Relaxed structures from a DFT study of one Ar atom in hydrogenated amorphous silicon carbonitride (SiCN:H) with 39% H (modelled as Si36N22C28H54)

They can include metastable forms, forms that only their symmetry keeps from distorting, and reference structures, such as a clean host or a free molecule. Many lattices were held, and may come from another functional. Learned potentials proposed many of the starting structures, and made any amorphous part.

A cell of the film with one added Ar (1 Ar, 28 C, 54 H, 22 N and 36 Si atoms), relaxed in r2SCAN+rVV10:
141
Lattice="11.2074 -0.1609 0 -0.1613 11.5685 -0.4409 -0.002 -0.445 11.0987" pbc="T T T"
C 5.526 8.347 -0.267
C 1.026 7.981 -0.176
Si 3.697 2.138 -0.041
H 0.081 8.489 0.068
N 3.298 3.824 0.198
N 8.083 6.817 0.215
N 6.522 10.957 0.221
C 5.59 2.379 0.332
Si 4.632 6.855 0.391
Si 7.414 5.253 0.551
H 6.258 0.3 0.723
N 5.668 5.451 0.688
H 1.556 7.744 0.741
H 10.054 10.634 0.687
N 9.047 10.57 0.803
Si 2.846 11.02 0.826
H 8.497 7.299 1.009
Si 5.785 9.648 0.991
Si 4.833 3.986 1.056
H 5.853 1.803 1.229
N 3.171 1.185 1.308
H 0.624 11.232 1.406
N 4.282 10.233 1.651
H 3.038 8.099 1.777
H 0.342 2.14 1.88
C 3.686 7.238 1.928
N 7.051 9.108 2.026
C 1.413 10.716 1.959
H 1.131 9.66 2.054
C 8.044 4.629 2.196
H 9.139 4.589 2.24
H 3.068 6.367 2.171
H 7.674 3.61 2.381
Si 8.553 9.886 2.352
H 0.527 4.691 2.459
H 6.888 8.264 2.57
H 10.446 11.021 2.591
H 9.511 8.788 2.671
C 4.231 3.619 2.756
H 4.322 7.466 2.78
Si 3.476 1.915 2.917
H 3.492 4.392 2.999
H 7.686 5.259 3.021
H 5.755 1.246 3.304
Si 0.471 2.501 3.319
Si 4.473 10.727 3.322
N 0.559 4.218 3.356
H 5.009 3.665 3.519
H 1.388 7.199 3.656
C 4.802 0.965 3.773
H 5.823 7.458 3.847
N 8.484 10.861 3.899
H 9.427 2.167 3.999
C 1.998 1.726 4.078
H 3.97 6.112 4.134
Si 1.76 -0.186 4.151
N 10.311 1.713 4.232
N 2.987 10.514 4.237
Si 10.23 -0.022 4.34
N 5.829 10.091 4.284
H 9.474 5.609 4.578
H 7.187 1.92 4.673
C 1.417 6.816 4.687
Si 0.606 5.124 4.825
N 0.234 11.136 4.818
H 5.199 4.67 4.903
Si 5.767 8.47 4.939
Si 7.133 11.091 5.006
Si 3.218 6.788 5.189
H 0.839 7.528 5.292
H 8.22 8.22 5.302
C 10.07 5.232 5.418
Si 5.014 1.283 5.591
C 6.873 1.372 5.571
Si 2.232 2.54 5.819
H 9.613 4.296 5.761
C 4.065 8.384 5.759
N 1.564 4.161 5.911
C 7.352 7.965 5.927
Si 3.421 10.173 5.869
H 7.343 4.571 6.037
H 7.299 6.871 6.012
H 10 5.966 6.224
Si 4.915 4.377 6.324
C 4.045 2.654 6.417
H 9.541 1.932 6.559
N 4.695 -0.085 6.697
C 3.719 5.804 6.805
H 0.192 2.169 6.851
C 6.739 4.162 6.859
C 7.309 10.665 6.901
Si 0.755 -0.122 6.968
C 1.146 1.683 7.103
Si 7.247 2.355 7.11
C 2.075 10.423 7.135
Si 2.095 5.028 7.328
H 1.629 9.436 7.29
Si 4.215 7.505 7.381
H 10.159 9.729 7.431
C 8.997 1.887 7.51
H 1.162 6.165 7.55
Si 7.208 8.872 7.556
C 10.35 10.794 7.632
H 6.99 4.755 7.745
Si 5.866 -0.162 7.994
N 5.692 8.132 8.023
Si 8.851 0.135 8.211
Si 4.46 2.285 8.249
H 9.53 2.494 8.25
C 6.159 1.606 8.443
H 10.797 10.807 8.643
N 2.045 3.981 8.731
H 0.711 8.757 8.71
Si 2.964 11.031 8.744
Si 1.59 2.281 8.792
Ar 10.005 5.552 8.803
N 3.281 8.12 8.759
N 4.659 3.866 8.927
C 4.778 10.597 8.959
H 6.959 6.24 9.16
H 9.138 8.59 9.23
C 3.137 1.328 9.319
H 5.575 4.101 9.294
C 8.062 8.818 9.322
H 7.892 4.062 9.359
Si 4.816 8.787 9.352
H 3.292 6.623 9.633
Si 1.847 8.613 9.65
H 0.47 2.096 9.761
Si 3.301 4.334 9.876
C 8.377 0.458 10.047
Si 6.977 1.864 10.122
Si 7.215 7.324 10.144
H 5.159 -0.354 10.273
C 7.882 3.537 10.321
N 2.381 10.176 10.256
N 3.444 5.92 10.36
H 0.769 6.588 10.44
H 9.281 0.93 10.475
H 8.947 3.325 10.51
Si 8.014 10.39 10.512

A cell of the film (28 C, 54 H, 22 N and 36 Si atoms), relaxed in r2SCAN+rVV10:
140
Lattice="11.5256 -0.1591 -0.205 -0.1579 11.5632 0.3042 -0.2046 0.3051 11.4798" pbc="T T T"
C 0.597 6.876 0.228
H 10.508 8.946 0.229
H -0.044 3.499 0.299
C 5.903 3.791 0.262
Si 0.427 8.755 0.305
Si 5.953 1.939 0.37
C 5.523 7.554 0.353
H 8.154 1.097 0.512
H 4.911 4.153 0.569
H 1.578 6.617 0.641
Si 10.81 5.585 0.746
H 5.314 6.532 0.705
H 6.641 4.264 0.921
C 11.441 3.834 1.074
N 2.224 2.064 1.538
H 10.626 3.333 1.622
N 5.696 10.332 1.576
N 1.244 9.416 1.715
Si 2.944 9.664 1.7
H 2.553 4.598 1.781
Si 5.608 8.61 1.937
N 5.631 1.45 1.976
H 9.002 6.124 1.985
H 7.858 8.366 2.065
Si 1.517 3.592 2.161
N 10.007 6.206 2.154
H 9.988 9.054 2.172
H 3.592 7.345 2.294
H 4.995 2.155 2.352
N 3.348 11.146 2.574
H 1.479 6.311 2.656
C 3.882 8.331 2.707
Si 5.083 11.396 2.748
Si 2.481 0.864 2.811
H 7.574 5.342 2.802
N 7.102 8.329 2.751
H 0.023 0.492 2.859
H 4.648 4.794 3.066
C 10.465 8.909 3.147
H 6.703 2.741 3.275
Si 0.63 9.723 3.323
H 8.286 0.947 3.405
H 9.05 3.49 3.643
Si 10.274 7.105 3.611
C 0.727 11.591 3.668
H 9.9 9.531 3.839
Si 1.489 5.81 4.05
N 3.331 1.737 4.095
C 1.214 3.919 4.105
Si 7.899 5.506 4.246
C 6.254 2.865 4.259
H 0.727 0.179 4.443
Si 5.254 4.42 4.375
Si 3.124 8.2 4.448
Si 7.608 8.537 4.381
Si 7.633 0.132 4.466
N 1.464 8.759 4.511
C 5.654 11.31 4.471
Si 5.015 1.438 4.631
C 9.042 3.958 4.645
C 8.736 7.097 4.65
N 2.867 6.481 4.86
N 8.211 10.134 4.86
Si 10.982 4.39 4.982
N 6.326 5.638 4.98
C -0.023 6.404 4.953
Si 2.552 2.979 5.157
N 6.212 8.385 5.337
H 9.048 10.142 5.437
Si 7.664 2.877 5.535
C 4.023 4.063 5.691
H 9.077 6.997 5.688
Si 5.416 9.876 5.713
N 7.77 1.132 5.943
Si 0.719 7.922 5.887
C 3.751 9.207 5.903
H 9.993 8.839 6.019
H 2.987 9.977 5.98
Si 6.043 6.881 6.154
Si 3.363 5.625 6.324
H 2.345 11.403 6.3
C 4.878 1.391 6.414
H 11.286 3.906 6.35
C 10.935 8.778 6.551
Si 3.179 0.749 6.946
H 0.99 1.932 6.907
C 2.04 2.253 6.892
Si 6.451 0.696 7.049
Si 5.052 3.164 6.973
N 4.531 6.713 6.97
H -0.205 9.945 6.952
C 6.89 3.646 7.067
H 7.028 4.725 7.098
H 7.119 6.803 7.18
N 1.871 7.777 7.245
Si 3.588 8.122 7.396
C 6.069 10.445 7.356
H 10.707 8.32 7.522
N 2.325 5.037 7.598
H 6.963 9.864 7.622
H 7.29 3.244 7.999
H 1.357 7.657 8.116
H 1.878 5.723 8.191
Si 2.549 3.454 8.295
N 4.243 3.096 8.51
N 6.344 1.307 8.688
Si 4.914 10.29 8.798
H 8.962 11.099 8.838
N 4.15 8.717 8.936
C 3.457 11.551 8.88
H 9.578 1.095 9.244
Si 4.641 1.534 9.166
C 9.04 0.158 9.432
H 0.966 8.913 9.44
H -0.148 10.259 9.62
Si 7.271 0.491 9.892
H 9.654 5.31 9.999
C 1.998 3.438 10.127
C 0.729 9.775 10.069
H 0.902 3.443 10.214
Si 2.2 10.92 10.226
C 6.005 10.566 10.3
H 2.336 4.434 10.467
H 0.443 6.898 10.644
H 9.386 11.188 10.553
N 1.646 0.694 10.741
H 5.873 4.433 10.714
H 8.831 6.718 10.684
H 2.906 7.263 10.665
Si 3.898 8.368 10.657
H 6.464 9.656 10.69
H 0.643 0.67 10.894
C 9.261 5.737 10.93
C 4.371 1.391 10.973
N 7.22 1.512 11.292
Si 2.541 2.03 11.33
H 8.443 5.087 11.26
H 6.29 7.786 11.328
C 3.282 9.971 11.403
Si 4.751 11.082 11.549

A cell of the film with one added Ar (1 Ar, 28 C, 54 H, 22 N and 36 Si atoms), relaxed in r2SCAN+rVV10:
141
Lattice="11.5256 -0.1591 -0.205 -0.1579 11.5632 0.3042 -0.2046 0.3051 11.4798" pbc="T T T"
C 0.506 6.878 0.19
H 10.509 9.018 0.231
H -0.013 3.508 0.303
C 5.894 3.802 0.269
C 5.532 7.561 0.347
Si 0.409 8.765 0.298
Si 5.947 1.951 0.374
H 8.15 1.113 0.516
H 1.504 6.593 0.549
H 4.902 4.162 0.577
H 5.333 6.536 0.696
Si 10.771 5.555 0.761
H 6.634 4.277 0.923
C -0.057 3.99 1.29
N 2.236 2.065 1.538
H 10.662 3.307 1.624
N 5.704 10.338 1.574
N 1.253 9.399 1.705
Si 2.951 9.66 1.695
H 2.581 4.598 1.795
Si 5.618 8.615 1.933
N 5.623 1.455 1.978
H 8.988 6.111 2.018
H 7.868 8.371 2.068
Si 1.54 3.595 2.168
N 9.995 6.19 2.174
H 9.995 9.041 2.164
H 3.607 7.343 2.288
H 4.981 2.155 2.353
H 1.476 6.312 2.647
N 3.352 11.141 2.574
C 3.894 8.33 2.701
Si 5.086 11.397 2.747
H 0.028 0.486 2.841
Si 2.486 0.861 2.808
H 7.573 5.346 2.805
N 7.11 8.333 2.751
H 4.65 4.792 3.063
C 10.471 8.902 3.141
H 6.706 2.744 3.274
Si 0.637 9.716 3.311
H 8.293 0.95 3.408
H 9.054 3.496 3.644
Si 10.276 7.103 3.619
C 0.729 11.586 3.655
H 9.906 9.529 3.827
Si 1.494 5.814 4.045
N 3.333 1.736 4.094
C 1.222 3.923 4.107
Si 7.901 5.51 4.25
C 6.258 2.868 4.259
H 0.722 0.174 4.428
Si 5.256 4.422 4.372
Si 3.136 8.201 4.441
Si 7.614 8.542 4.383
Si 7.638 0.135 4.469
N 1.476 8.758 4.497
C 5.66 11.312 4.47
Si 5.019 1.44 4.63
C 9.046 3.962 4.647
C 8.739 7.1 4.657
N 2.874 6.483 4.853
N 8.218 10.137 4.861
Si 10.989 4.393 4.982
N 6.325 5.641 4.977
C -0.016 6.407 4.955
Si 2.556 2.981 5.158
N 6.217 8.39 5.339
H 9.071 10.148 5.415
Si 7.668 2.881 5.535
C 4.026 4.066 5.689
H 9.076 7 5.697
Si 5.42 9.881 5.712
N 7.773 1.137 5.945
Si 0.731 7.93 5.876
C 3.756 9.209 5.898
H 9.991 8.825 6.047
H 2.991 9.978 5.973
Si 6.044 6.882 6.151
Si 3.365 5.628 6.32
H 2.349 11.404 6.301
C 4.88 1.397 6.412
H 11.292 3.907 6.35
C 10.966 8.819 6.522
H -0.186 10.005 6.834
Si 3.183 0.752 6.946
H 0.992 1.933 6.904
C 2.042 2.255 6.891
Si 6.451 0.704 7.049
Si 5.054 3.169 6.973
N 4.533 6.716 6.968
C 6.892 3.651 7.066
H 7.029 4.731 7.095
H 7.119 6.793 7.172
N 1.877 7.782 7.239
Si 3.594 8.127 7.393
C 6.069 10.453 7.355
H 10.81 8.429 7.533
N 2.325 5.04 7.593
H 6.966 9.878 7.614
H 7.292 3.252 7.999
H 1.359 7.662 8.107
H 1.873 5.725 8.184
Si 2.549 3.458 8.292
N 4.243 3.102 8.508
N 6.342 1.317 8.687
Si 4.92 10.296 8.799
H 9.003 11.288 8.77
N 4.156 8.721 8.935
C 3.461 11.555 8.88
Si 4.641 1.541 9.166
Ar 8.659 8.374 9.198
H 9.565 1.21 9.344
C 9.055 0.242 9.426
H 0.995 8.908 9.445
H -0.135 10.245 9.596
Si 7.276 0.512 9.893
H 9.523 5.377 10.019
C 1.996 3.44 10.124
C 0.739 9.771 10.064
H 0.899 3.441 10.208
Si 2.204 10.924 10.226
C 6.016 10.58 10.3
H 2.329 4.437 10.464
H 9.409 11.205 10.492
H 0.303 6.924 10.598
N 1.647 0.696 10.743
H 5.863 4.443 10.72
H 2.902 7.274 10.676
Si 3.903 8.374 10.656
H 6.468 9.673 10.701
H 0.642 0.678 10.881
C 4.371 1.399 10.973
C 9.161 5.536 11.041
H 8.429 6.35 11.008
N 7.215 1.527 11.297
Si 2.542 2.033 11.328
H 8.625 4.626 11.333
H 6.297 7.803 11.316
C 3.291 9.978 11.399
Si 4.758 11.092 11.548

A cell of the film with one added Ar (1 Ar, 28 C, 54 H, 22 N and 36 Si atoms), relaxed in r2SCAN+rVV10:
141
Lattice="11.5256 -0.1591 -0.205 -0.1579 11.5632 0.3042 -0.2046 0.3051 11.4798" pbc="T T T"
H 11.472 3.362 0.069
C 5.954 3.778 0.244
C 0.609 6.891 0.235
H 10.505 8.94 0.241
Si 0.427 8.767 0.309
Si 5.98 1.926 0.357
C 5.508 7.551 0.352
H 8.152 1.025 0.521
H 4.97 4.153 0.556
Si 10.811 5.61 0.746
H 5.29 6.531 0.707
H 1.588 6.634 0.654
H 6.703 4.242 0.896
C 11.434 3.85 1.052
N 2.227 2.075 1.532
H 10.617 3.346 1.597
N 5.693 10.33 1.57
N 1.239 9.432 1.718
Si 2.94 9.673 1.7
H 2.546 4.612 1.754
Si 5.601 8.609 1.934
N 5.656 1.446 1.965
H 9.012 6.146 1.986
Si 1.514 3.605 2.142
H 7.853 8.375 2.059
N 10.016 6.21 2.166
H 9.984 9.065 2.179
H 5.033 2.161 2.343
H 3.581 7.354 2.292
N 3.351 11.158 2.567
H 1.479 6.325 2.651
C 3.875 8.338 2.706
N 7.098 8.33 2.747
Si 5.088 11.398 2.741
Si 2.483 0.874 2.806
H 7.58 5.343 2.8
H 0.025 0.502 2.859
H 4.653 4.795 3.058
C 10.462 8.92 3.154
H 6.709 2.741 3.274
Si 0.627 9.734 3.327
H 8.289 0.945 3.402
H 9.052 3.489 3.647
Si 10.276 7.115 3.617
C 0.73 11.603 3.669
H 9.898 9.541 3.846
Si 1.49 5.818 4.043
N 3.333 1.743 4.091
C 1.215 3.927 4.085
Si 7.902 5.508 4.245
C 6.257 2.866 4.256
H 0.732 0.197 4.443
Si 5.257 4.422 4.369
Si 3.12 8.207 4.447
Si 7.604 8.538 4.378
Si 7.633 0.133 4.464
N 1.461 8.766 4.513
C 5.654 11.312 4.466
Si 5.016 1.439 4.629
C 9.046 3.96 4.647
C 8.735 7.101 4.651
N 2.867 6.487 4.856
N 8.206 10.133 4.861
Si 10.99 4.395 4.966
N 6.328 5.639 4.977
C -0.021 6.41 4.952
Si 2.55 2.986 5.148
N 6.206 8.385 5.329
H 9.041 10.139 5.443
Si 7.665 2.878 5.535
C 4.021 4.067 5.681
H 9.071 7.003 5.691
Si 5.414 9.877 5.708
N 7.772 1.133 5.941
Si 0.717 7.926 5.888
C 3.748 9.211 5.901
H 9.99 8.842 6.023
H 2.985 9.982 5.981
Si 6.041 6.883 6.149
H 11.332 3.902 6.315
Si 3.364 5.628 6.318
H 2.342 11.41 6.297
C 4.88 1.391 6.412
C 10.933 8.78 6.554
Si 3.177 0.756 6.943
H 0.99 1.941 6.908
C 2.041 2.263 6.888
Si 6.454 0.694 7.048
Si 5.048 3.166 6.963
N 4.53 6.716 6.965
H -0.208 9.947 6.957
C 6.88 3.646 7.061
H 7.023 4.725 7.102
H 7.118 6.807 7.176
N 1.868 7.779 7.244
Si 3.585 8.123 7.391
C 6.063 10.444 7.353
H 10.705 8.32 7.525
N 2.331 5.042 7.597
H 6.953 9.858 7.62
H 7.261 3.236 7.995
H 1.357 7.664 8.116
H 1.9 5.731 8.199
Si 2.558 3.46 8.295
N 4.252 3.094 8.504
Ar 9.999 3.251 8.647
N 6.361 1.298 8.688
Si 4.901 10.289 8.79
H 8.891 10.964 8.829
N 4.138 8.717 8.933
C 3.454 11.557 8.876
Si 4.652 1.534 9.162
H 9.709 0.786 9.411
H 0.946 8.932 9.439
H -0.162 10.282 9.63
C 8.852 11.513 9.777
Si 7.271 0.45 9.89
H 9.626 5.622 9.947
C 2.037 3.462 10.136
C 0.716 9.793 10.071
Si 2.193 10.931 10.224
H 0.947 3.514 10.251
C 5.981 10.55 10.295
H 2.426 4.443 10.463
H 9.205 10.829 10.56
N 1.65 0.714 10.734
H 5.922 4.416 10.694
H 0.46 6.907 10.653
H 2.894 7.265 10.657
Si 3.885 8.37 10.654
H 6.438 9.637 10.676
H 0.655 0.676 10.929
C 9.24 5.853 10.944
H 8.748 6.833 10.881
C 4.383 1.392 10.969
H 8.473 5.106 11.178
N 7.244 1.482 11.282
Si 2.556 2.041 11.327
H 6.274 7.772 11.326
C 3.268 9.974 11.401
Si 4.742 11.078 11.545

A cell of the film with one added Ar (1 Ar, 28 C, 54 H, 22 N and 36 Si atoms), relaxed in r2SCAN+rVV10:
141
Lattice="11.5256 -0.1591 -0.205 -0.1579 11.5632 0.3042 -0.2046 0.3051 11.4798" pbc="T T T"
H 8.443 4.999 0.203
C 0.527 6.86 0.2
H 10.508 8.975 0.234
H -0.038 3.515 0.293
C 5.87 3.793 0.268
C 5.535 7.553 0.345
Si 0.417 8.746 0.303
Si 5.948 1.942 0.365
H 8.159 1.123 0.5
H 4.855 4.131 0.519
H 1.521 6.57 0.565
H 5.328 6.531 0.699
Si 10.771 5.567 0.775
H 6.555 4.27 0.977
C 11.444 3.828 1.079
N 2.236 2.067 1.528
H 10.641 3.298 1.619
N 5.708 10.333 1.569
N 1.254 9.395 1.708
Si 2.954 9.656 1.693
H 2.558 4.605 1.752
Si 5.622 8.61 1.929
N 5.634 1.449 1.971
H 9.012 6.17 2.024
Si 1.53 3.597 2.15
H 7.874 8.393 2.061
N 10.018 6.208 2.197
H 9.989 9.054 2.197
H 3.611 7.341 2.289
H 4.999 2.153 2.351
H 1.481 6.322 2.649
N 3.357 11.141 2.566
C 3.899 8.328 2.7
N 7.117 8.334 2.744
Si 5.092 11.393 2.742
H 0.035 0.484 2.839
Si 2.493 0.864 2.8
H 7.585 5.343 2.804
H 4.663 4.794 3.062
C 10.48 8.914 3.167
H 6.718 2.74 3.271
Si 0.647 9.718 3.316
H 8.302 0.942 3.404
H 9.063 3.492 3.644
Si 10.29 7.113 3.641
C 0.74 11.589 3.652
H 9.929 9.544 3.862
Si 1.502 5.818 4.043
N 3.343 1.737 4.084
C 1.231 3.926 4.088
Si 7.913 5.507 4.248
C 6.268 2.864 4.256
H 0.735 0.182 4.426
Si 5.268 4.419 4.371
Si 3.144 8.198 4.441
Si 7.616 8.538 4.378
Si 7.646 0.129 4.465
N 1.486 8.755 4.5
C 5.665 11.308 4.465
Si 5.027 1.437 4.624
C 9.057 3.959 4.647
C 8.743 7.1 4.659
N 2.886 6.48 4.85
N 8.22 10.13 4.865
Si 11.005 4.384 4.968
N 6.339 5.636 4.981
C -0.003 6.406 4.968
Si 2.564 2.98 5.146
N 6.217 8.382 5.328
H 9.06 10.128 5.439
Si 7.676 2.876 5.533
C 4.035 4.062 5.684
H 9.062 7 5.703
Si 5.427 9.875 5.708
N 7.78 1.131 5.942
Si 0.735 7.94 5.884
C 3.762 9.205 5.899
H 2.997 9.974 5.976
H 9.965 8.758 6.107
Si 6.051 6.881 6.151
H 11.33 3.857 6.312
Si 3.374 5.624 6.316
H 2.355 11.402 6.288
C 4.887 1.389 6.407
C 10.972 8.874 6.496
H -0.24 10.082 6.612
Si 3.187 0.747 6.937
H 0.998 1.929 6.891
C 2.048 2.251 6.878
Si 6.458 0.695 7.044
Si 5.06 3.161 6.969
N 4.539 6.711 6.967
C 6.899 3.644 7.066
H 7.035 4.724 7.098
H 7.125 6.809 7.18
N 1.88 7.786 7.244
Si 3.599 8.122 7.392
C 6.078 10.443 7.353
N 2.33 5.037 7.586
H 10.92 8.651 7.565
H 6.973 9.864 7.619
H 7.296 3.241 7.998
Ar 10.133 5.905 7.988
H 1.366 7.649 8.111
H 1.881 5.722 8.179
Si 2.553 3.452 8.283
N 4.246 3.094 8.503
N 6.346 1.307 8.681
Si 4.922 10.289 8.793
H 8.97 11.116 8.832
N 4.16 8.714 8.934
C 3.461 11.548 8.873
H 9.583 1.109 9.247
Si 4.643 1.532 9.159
C 9.046 0.17 9.43
H 0.992 8.896 9.45
H -0.136 10.236 9.608
Si 7.276 0.498 9.888
C 1.995 3.431 10.113
C 0.739 9.76 10.07
H 0.898 3.427 10.197
Si 2.205 10.914 10.223
H 9.272 4.919 10.321
C 6.014 10.569 10.295
H 2.323 4.43 10.455
H 9.393 11.197 10.548
H 8.806 6.601 10.626
H 0.325 6.901 10.609
N 1.649 0.688 10.738
H 5.895 4.453 10.737
H 2.908 7.265 10.669
Si 3.907 8.366 10.654
H 6.474 9.66 10.685
H 0.646 0.664 10.887
C 4.373 1.388 10.965
C 9.1 5.66 11.106
N 7.219 1.524 11.284
Si 2.544 2.027 11.32
H 6.301 7.785 11.317
C 3.291 9.969 11.397
Si 4.759 11.081 11.543

A cell of the film with one added Ar (1 Ar, 28 C, 54 H, 22 N and 36 Si atoms), relaxed in r2SCAN+rVV10:
141
Lattice="11.5256 -0.1591 -0.205 -0.1579 11.5632 0.3042 -0.2046 0.3051 11.4798" pbc="T T T"
H 11.472 3.352 0.101
C 0.605 6.89 0.24
H 10.505 8.947 0.232
C 5.889 3.797 0.251
C 5.523 7.558 0.35
Si 0.427 8.767 0.313
Si 5.939 1.945 0.354
H 8.124 1.119 0.498
H 4.9 4.16 0.565
Si 10.814 5.601 0.749
H 5.315 6.536 0.702
H 1.585 6.633 0.658
Ar 10.404 0.388 0.847
H 6.632 4.267 0.907
C 11.438 3.849 1.079
N 2.192 2.046 1.542
H 10.617 3.358 1.627
N 5.696 10.335 1.571
N 1.239 9.439 1.723
Si 2.942 9.672 1.702
H 2.558 4.578 1.787
Si 5.607 8.614 1.934
N 5.645 1.454 1.966
H 9.002 6.149 1.98
H 7.858 8.386 2.063
Si 1.508 3.587 2.167
N 10.007 6.219 2.154
H 10.004 9.048 2.166
H 3.59 7.35 2.284
H 5.029 2.166 2.36
N 3.354 11.153 2.572
H 1.481 6.304 2.656
C 3.88 8.333 2.704
N 7.103 8.336 2.748
Si 5.089 11.403 2.742
Si 2.486 0.864 2.823
H 7.577 5.343 2.803
H 4.651 4.797 3.068
C 10.466 8.918 3.151
H 0.033 0.543 3.301
H 6.714 2.748 3.277
Si 0.634 9.727 3.34
H 8.291 0.95 3.409
H 9.05 3.489 3.646
Si 10.275 7.111 3.615
H 9.886 9.542 3.827
C 0.804 11.564 3.812
N 3.346 1.755 4.086
C 1.21 3.916 4.109
Si 1.489 5.807 4.051
Si 7.902 5.508 4.248
C 6.26 2.869 4.26
Si 5.257 4.423 4.377
Si 3.126 8.191 4.445
Si 7.607 8.54 4.38
Si 7.634 0.135 4.468
N 1.465 8.736 4.506
C 5.655 11.315 4.467
Si 5.02 1.445 4.629
C 9.044 3.958 4.648
C 8.736 7.101 4.651
N 2.87 6.474 4.859
N 8.211 10.136 4.862
H 0.912 11.565 4.908
Si 10.982 4.387 4.985
N 6.329 5.64 4.982
C -0.025 6.4 4.954
Si 2.557 2.982 5.156
N 6.208 8.387 5.332
H 9.052 10.144 5.433
Si 7.665 2.879 5.538
C 4.027 4.065 5.693
H 9.075 7.004 5.69
Si 5.412 9.878 5.707
N 7.768 1.134 5.945
Si 0.72 7.914 5.887
C 3.749 9.204 5.898
H 9.998 8.843 6.014
H 2.981 9.971 5.974
Si 6.043 6.884 6.154
Si 3.365 5.624 6.325
H 2.365 11.399 6.301
C 4.878 1.396 6.41
H 11.284 3.905 6.355
C 10.94 8.778 6.547
Si 3.183 0.752 6.945
H 0.989 1.928 6.895
C 2.038 2.251 6.887
H -0.197 9.945 6.948
Si 6.444 0.698 7.046
Si 5.051 3.165 6.977
N 4.532 6.713 6.97
C 6.89 3.648 7.071
H 7.028 4.727 7.101
H 7.12 6.811 7.181
N 1.871 7.773 7.246
Si 3.588 8.122 7.394
C 6.064 10.446 7.351
H 10.708 8.324 7.519
N 2.322 5.036 7.596
H 6.957 9.864 7.615
H 7.29 3.246 8.003
H 1.358 7.664 8.118
H 1.87 5.722 8.184
Si 2.541 3.453 8.293
N 4.234 3.095 8.51
H 8.833 11.282 8.607
N 6.327 1.31 8.681
Si 4.91 10.29 8.793
N 4.146 8.718 8.935
C 3.455 11.548 8.876
Si 4.629 1.533 9.166
H 9.631 1.01 9.328
H 0.953 8.906 9.448
H -0.152 10.261 9.617
C 8.839 11.679 9.629
Si 7.262 0.492 9.875
H 9.668 5.328 9.998
C 1.983 3.437 10.127
C 0.723 9.776 10.069
H 0.886 3.439 10.209
Si 2.198 10.917 10.218
C 5.996 10.568 10.296
H 9.298 10.921 10.273
H 2.315 4.434 10.467
N 1.639 0.694 10.72
H 5.853 4.442 10.703
H 8.841 6.735 10.681
H 0.459 6.911 10.656
H 2.906 7.262 10.664
Si 3.896 8.369 10.656
H 6.46 9.661 10.685
H 0.632 0.68 10.828
C 9.27 5.755 10.927
C 4.354 1.392 10.973
N 7.204 1.523 11.266
Si 2.523 2.025 11.329
H 8.452 5.103 11.254
H 6.29 7.791 11.324
C 3.275 9.972 11.402
Si 4.745 11.084 11.546
